Relaxed structures from a DFT study of interstitial B in SiGe (F-43m); an ordered alloy

They can include metastable forms, forms that only their symmetry keeps from distorting, and reference structures, such as a clean host or a free molecule. Many lattices were held, and may come from another functional. Learned potentials proposed many of the starting structures, and made any amorphous part.

A supercell with the defect (1 B, 32 Ge and 32 Si atoms, charge -1), relaxed in r2SCAN:
65
Lattice="-0.0001 0 -11.0936 11.0935 0 0.0001 0 -11.0935 0" pbc="T T T"
Ge 2.773 -2.762 -11.066
Ge 11.077 -11.048 -11.001
Ge 5.571 -5.558 -11.033
Si 1.377 -9.651 -9.694
Si 6.921 -9.721 -9.717
Si 4.094 -6.933 -9.697
Si 9.693 -6.945 -9.727
Si 1.377 -4.166 -9.706
Si 6.982 -4.168 -9.687
Si 9.706 -1.457 -9.684
Si 4.17 -1.38 -9.692
Ge 5.5 -8.337 -8.351
Ge 2.761 -11.072 -8.336
Ge 11.078 -8.313 -8.311
Ge 2.674 -5.579 -8.262
Ge 8.344 -5.566 -8.294
Ge 5.57 -2.789 -8.326
Ge 8.301 -0.054 -8.345
Ge 11.075 -2.876 -8.246
Si 9.673 -9.747 -6.985
Si 6.9 -6.963 -6.979
Si 4.165 -4.19 -6.98
Si 1.359 -1.374 -6.972
Si 4.129 -9.694 -6.922
Si 6.967 -1.434 -6.907
Si 1.146 -6.85 -6.835
Si 9.841 -4.419 -6.789
B 10.83 -5.914 -5.764
Ge 2.906 -2.65 -5.673
Ge 11.085 -11.087 -5.567
Ge 8.228 -8.425 -5.61
Ge 2.692 -8.272 -5.58
Ge 5.554 -5.553 -5.572
Ge 5.575 -11.083 -5.542
Ge 8.398 -2.875 -5.544
Si 9.669 -6.983 -4.428
Si 1.373 -9.706 -4.167
Si 6.912 -9.723 -4.157
Si 4.153 -6.93 -4.203
Si 6.932 -4.177 -4.16
Si 9.715 -1.386 -4.178
Si 4.198 -1.346 -4.166
Ge 0.318 -5.173 -3.954
Si 1.92 -3.557 -3.775
Ge 11.013 -8.316 -2.858
Ge 8.348 -5.621 -2.868
Ge 2.774 -11.08 -2.776
Ge 5.529 -8.313 -2.781
Ge 5.557 -2.773 -2.776
Ge 8.315 -0.017 -2.774
Ge 2.903 -5.544 -2.699
Ge 0.024 -2.581 -2.634
Si 1.32 -6.903 -1.48
Si 9.748 -4.206 -1.496
Si 4.15 -9.693 -1.393
Si 9.697 -9.717 -1.397
Si 6.921 -6.928 -1.406
Si 6.945 -1.404 -1.382
Si 4.226 -4.138 -1.313
Si 1.409 -1.263 -1.274
Ge 2.727 -8.286 -0.055
Ge 8.3 -8.329 -0.021
Ge 11.082 -5.545 -0.019
Ge 8.356 -2.832 -0.037
Ge 5.542 -0.006 -0.017

A supercell with the defect (1 B, 32 Ge and 32 Si atoms, charge -1), relaxed in PBEsol:
65
Lattice="-0.0001 0 -11.0936 11.0935 0 0.0001 0 -11.0935 0" pbc="T T T"
Ge 0 -11.089 -11.063
Ge 5.552 -5.548 -11.063
Ge 2.757 -2.791 -11.083
Si 1.37 -9.684 -9.677
Si 6.917 -9.724 -9.728
Si 9.691 -6.95 -9.716
Si 4.094 -6.939 -9.712
Si 1.37 -4.178 -9.696
Si 6.958 -4.178 -9.677
Si 9.703 -1.454 -9.713
Si 4.153 -1.395 -9.71
Ge 5.5 -8.333 -8.364
Ge 8.308 -0.048 -8.364
Ge 11.087 -8.287 -8.286
Ge 2.677 -5.595 -8.266
Ge 8.355 -5.554 -8.285
Ge 11.046 -2.87 -8.266
Ge 5.541 -2.79 -8.33
Ge 2.758 -0.007 -8.33
Si 9.68 -9.739 -6.987
Si 6.903 -6.962 -6.986
Si 4.144 -4.195 -6.974
Si 1.353 -1.404 -6.974
Si 4.126 -9.691 -6.943
Si 6.95 -1.422 -6.943
Si 1.153 -6.792 -6.776
Si 9.85 -4.395 -6.776
B 10.917 -5.724 -5.651
Ge 5.587 -11.055 -5.573
Ge 8.276 -8.366 -5.61
Ge 2.68 -8.284 -5.591
Ge 5.548 -5.556 -5.582
Ge 8.358 -2.867 -5.591
Ge 2.827 -2.722 -5.643
Ge 11.085 0 -5.581
Si 9.729 -6.912 -4.414
Si 1.371 -9.716 -4.171
Si 6.94 -9.701 -4.163
Si 4.169 -6.978 -4.228
Si 6.926 -4.177 -4.17
Si 9.663 -1.379 -4.228
Si 4.201 -1.347 -4.228
Ge 0.452 -5.096 -3.728
Si 2.226 -3.322 -3.42
Ge 11.013 -8.317 -2.871
Ge 8.324 -5.629 -2.871
Ge 5.532 -8.332 -2.782
Ge 5.544 -2.764 -2.811
Ge 2.784 -0.003 -2.811
Ge 8.309 -0.015 -2.782
Ge 2.879 -5.656 -2.711
Ge 10.985 -2.669 -2.711
Si 4.138 -9.71 -1.396
Si 9.703 -9.722 -1.404
Si 1.305 -6.957 -1.448
Si 6.919 -6.938 -1.404
Si 9.684 -4.243 -1.449
Si 4.183 -4.136 -1.379
Si 1.412 -1.365 -1.38
Si 6.931 -1.41 -1.395
Ge 2.721 -8.326 -0.031
Ge 8.306 -8.335 -0.025
Ge 11.082 -5.559 -0.011
Ge 8.315 -2.827 -0.031
Ge 5.533 -0.015 -0.025

A supercell with the defect (1 B, 32 Ge and 32 Si atoms, charge -1), relaxed in RPBE:
65
Lattice="-0.0001 0 -11.0936 11.0935 0 0.0001 0 -11.0935 0" pbc="T T T"
Ge 0.001 -11.087 -11.06
Ge 5.554 -5.547 -11.06
Ge 2.758 -2.789 -11.081
Si 1.37 -9.682 -9.674
Si 6.917 -9.724 -9.728
Si 4.092 -6.939 -9.716
Si 9.692 -6.949 -9.716
Si 1.371 -4.177 -9.697
Si 6.959 -4.178 -9.675
Si 9.703 -1.456 -9.716
Si 4.154 -1.394 -9.709
Ge 5.498 -8.333 -8.366
Ge 8.308 -0.05 -8.366
Ge 11.088 -8.285 -8.285
Ge 2.677 -5.597 -8.267
Ge 8.356 -5.553 -8.285
Ge 11.045 -2.871 -8.267
Ge 5.54 -2.79 -8.328
Ge 2.758 -0.007 -8.327
Si 9.68 -9.74 -6.989
Si 6.902 -6.961 -6.989
Si 4.142 -4.198 -6.974
Si 1.351 -1.405 -6.974
Si 4.126 -9.69 -6.941
Si 6.951 -1.422 -6.942
Si 1.153 -6.789 -6.775
Si 9.853 -4.395 -6.775
B 10.918 -5.723 -5.656
Ge 5.585 -11.057 -5.572
Ge 8.273 -8.369 -5.614
Ge 2.679 -8.282 -5.592
Ge 5.549 -5.556 -5.582
Ge 8.359 -2.868 -5.592
Ge 2.816 -2.733 -5.642
Ge 11.086 0.001 -5.582
Si 9.729 -6.912 -4.423
Si 1.371 -9.715 -4.171
Si 6.94 -9.702 -4.162
Si 4.171 -6.979 -4.229
Si 6.926 -4.176 -4.171
Si 4.195 -1.353 -4.232
Si 9.663 -1.377 -4.229
Ge 0.45 -5.098 -3.725
Si 2.225 -3.324 -3.413
Ge 11.009 -8.318 -2.874
Ge 8.324 -5.632 -2.874
Ge 5.534 -8.332 -2.781
Ge 5.546 -2.762 -2.812
Ge 2.785 -0.002 -2.812
Ge 8.309 -0.014 -2.781
Ge 2.89 -5.658 -2.705
Ge 10.984 -2.658 -2.705
Si 1.305 -6.956 -1.452
Si 9.685 -4.243 -1.452
Si 4.138 -9.709 -1.395
Si 9.704 -9.722 -1.403
Si 6.919 -6.937 -1.403
Si 4.189 -4.134 -1.376
Si 1.413 -1.359 -1.376
Si 6.932 -1.41 -1.395
Ge 2.718 -8.327 -0.032
Ge 8.307 -8.334 -0.024
Ge 11.083 -5.558 -0.012
Ge 8.315 -2.829 -0.032
Ge 5.533 -0.015 -0.025
